Relaxed structures: TiN(001) on N-ended Ta2N(−12−11) (ε-Fe2N structure)

The metal film is strained to fit the substrate, and the learned potential PET-MAD placed it. DFT then relaxed the substrate's upper half and the film's two nearest planes, with the rest of the film rigid.

The substrate's slab alone (24 N and 48 Ta atoms), relaxed in r2SCAN+rVV10:
72
Lattice="-5.7922 7.0747 0 -8.6411 -7.0747 0 0 0 26.9873" pbc="T T F"
N -8.851 -5.278 5.5
N -12.713 -0.562 5.501
N -5.496 -0.562 5.501
N -7.427 1.796 5.5
Ta -8.592 -3.21 5.649
Ta -10.634 -0.716 5.649
Ta -3.417 -0.716 5.649
Ta -7.167 3.865 5.649
Ta -12.475 1.602 5.676
Ta -5.259 1.602 5.676
Ta -5.735 -2.687 5.88
Ta -9.558 1.981 5.88
Ta -2.342 1.981 5.88
Ta -4.311 4.387 5.88
Ta -7.58 -0.298 5.95
Ta -0.363 -0.298 5.95
N -9.099 -1.541 6.813
N -1.882 -1.541 6.813
Ta -8.698 -5.167 7.843
Ta -10.605 -2.775 7.81
Ta -3.389 -2.775 7.81
Ta -12.574 -0.433 7.844
Ta -5.357 -0.433 7.844
Ta -7.274 1.908 7.843
N -5.528 -2.589 7.971
N -9.42 2.165 7.97
N -2.204 2.165 7.97
N -4.104 4.486 7.971
Ta -7.668 -2.338 8.197
Ta -9.597 0.018 8.198
Ta -2.381 0.018 8.198
Ta -11.54 2.368 8.208
Ta -4.323 2.368 8.208
Ta -6.243 4.736 8.197
N -7.217 -5.908 9.18
N -5.792 1.166 9.18
Ta -5.346 -2.418 10.13
Ta -9.217 2.31 10.13
Ta -2 2.31 10.13
Ta -3.922 4.657 10.13
Ta -7.249 -0.027 10.2
Ta -0.033 -0.027 10.2
N -7.47 -2.146 10.374
N -9.37 0.175 10.374
N -2.153 0.175 10.374
N -6.046 4.929 10.374
Ta -7.627 -4.297 10.512
Ta -9.603 -1.954 10.54
Ta -2.386 -1.954 10.54
Ta -11.509 0.445 10.512
Ta -4.293 0.445 10.512
Ta -6.203 2.778 10.512
N -11.124 -3.199 11.489
N -3.907 -3.199 11.489
Ta -5.411 -4.43 12.395
Ta -3.986 2.645 12.395
Ta -7.275 -2.021 12.537
Ta -9.209 0.342 12.537
Ta -1.992 0.342 12.537
Ta -5.85 5.054 12.537
Ta -9.568 -4.039 12.614
Ta -11.64 -1.508 12.614
Ta -4.424 -1.508 12.614
Ta -8.143 3.036 12.614
Ta -7.734 -6.333 12.798
N -7.48 -4.163 12.835
N -11.35 0.563 12.835
N -4.133 0.563 12.835
Ta -6.31 0.742 12.798
N -6.056 2.912 12.835
N -7.737 -0.426 13.645
N -0.52 -0.426 13.645

The strained film alone (48 N and 48 Ti atoms), relaxed in r2SCAN+rVV10:
96
Lattice="-5.7922 7.0747 0 -8.6411 -7.0747 0 0 0 26.9873" pbc="T T F"
N -9.298 -5.128 15.8
N -7.138 -3.359 15.8
N -11.229 -2.769 15.8
N -4.978 -1.59 15.8
N -9.069 -1.001 15.8
N -13.16 -0.411 15.8
N -2.817 0.178 15.8
N -6.908 0.768 15.8
N -10.999 1.357 15.8
N -4.748 2.536 15.8
N -8.839 3.126 15.8
N -6.679 4.895 15.8
Ti -7.252 -5.422 15.963
Ti -5.092 -3.654 15.963
Ti -9.183 -3.064 15.963
Ti -2.932 -1.885 15.963
Ti -7.023 -1.295 15.963
Ti -11.114 -0.706 15.963
Ti -0.772 -0.116 15.963
Ti -4.863 0.473 15.963
Ti -8.954 1.063 15.963
Ti -2.702 2.242 15.963
Ti -6.793 2.831 15.963
Ti -4.633 4.6 15.963
N -7.252 -5.422 17.977
Ti -9.298 -5.127 17.982
N -5.092 -3.654 17.977
Ti -7.138 -3.359 17.982
N -9.183 -3.064 17.977
Ti -11.229 -2.769 17.982
N -2.932 -1.885 17.977
Ti -4.977 -1.59 17.982
N -7.023 -1.295 17.977
Ti -9.068 -1.001 17.982
N -11.114 -0.706 17.977
Ti -13.159 -0.411 17.982
N -0.772 -0.116 17.977
Ti -2.817 0.179 17.982
N -4.863 0.473 17.977
Ti -6.908 0.768 17.982
N -8.954 1.063 17.977
Ti -10.999 1.358 17.982
N -2.702 2.242 17.977
Ti -4.748 2.537 17.982
N -6.793 2.831 17.977
Ti -8.839 3.126 17.982
N -4.633 4.6 17.977
Ti -6.679 4.895 17.982
Ti -7.253 -5.422 20.121
N -9.298 -5.128 20.121
Ti -5.092 -3.654 20.121
N -7.138 -3.359 20.121
Ti -9.183 -3.064 20.121
N -11.229 -2.769 20.121
Ti -2.932 -1.885 20.121
N -4.978 -1.59 20.121
Ti -7.023 -1.296 20.121
N -9.069 -1.001 20.121
Ti -11.114 -0.706 20.121
N -13.16 -0.411 20.121
Ti -0.772 -0.116 20.121
N -2.817 0.178 20.121
Ti -4.863 0.473 20.121
N -6.908 0.768 20.121
Ti -8.954 1.063 20.121
N -10.999 1.357 20.121
Ti -2.703 2.242 20.121
N -4.748 2.537 20.121
Ti -6.794 2.831 20.121
N -8.839 3.126 20.121
Ti -4.633 4.6 20.121
N -6.679 4.895 20.121
N -7.253 -5.422 22.234
Ti -9.298 -5.128 22.234
N -5.092 -3.654 22.234
Ti -7.138 -3.359 22.234
N -9.183 -3.064 22.234
Ti -11.229 -2.769 22.234
N -2.932 -1.885 22.234
Ti -4.978 -1.59 22.234
N -7.023 -1.296 22.234
Ti -9.069 -1.001 22.234
N -11.114 -0.706 22.234
Ti -13.16 -0.411 22.234
N -0.772 -0.116 22.234
Ti -2.817 0.178 22.234
N -4.863 0.473 22.234
Ti -6.908 0.768 22.234
N -8.954 1.063 22.234
Ti -10.999 1.357 22.234
N -2.703 2.242 22.234
Ti -4.748 2.537 22.234
N -6.794 2.831 22.234
Ti -8.839 3.126 22.234
N -4.633 4.6 22.234
Ti -6.679 4.895 22.234
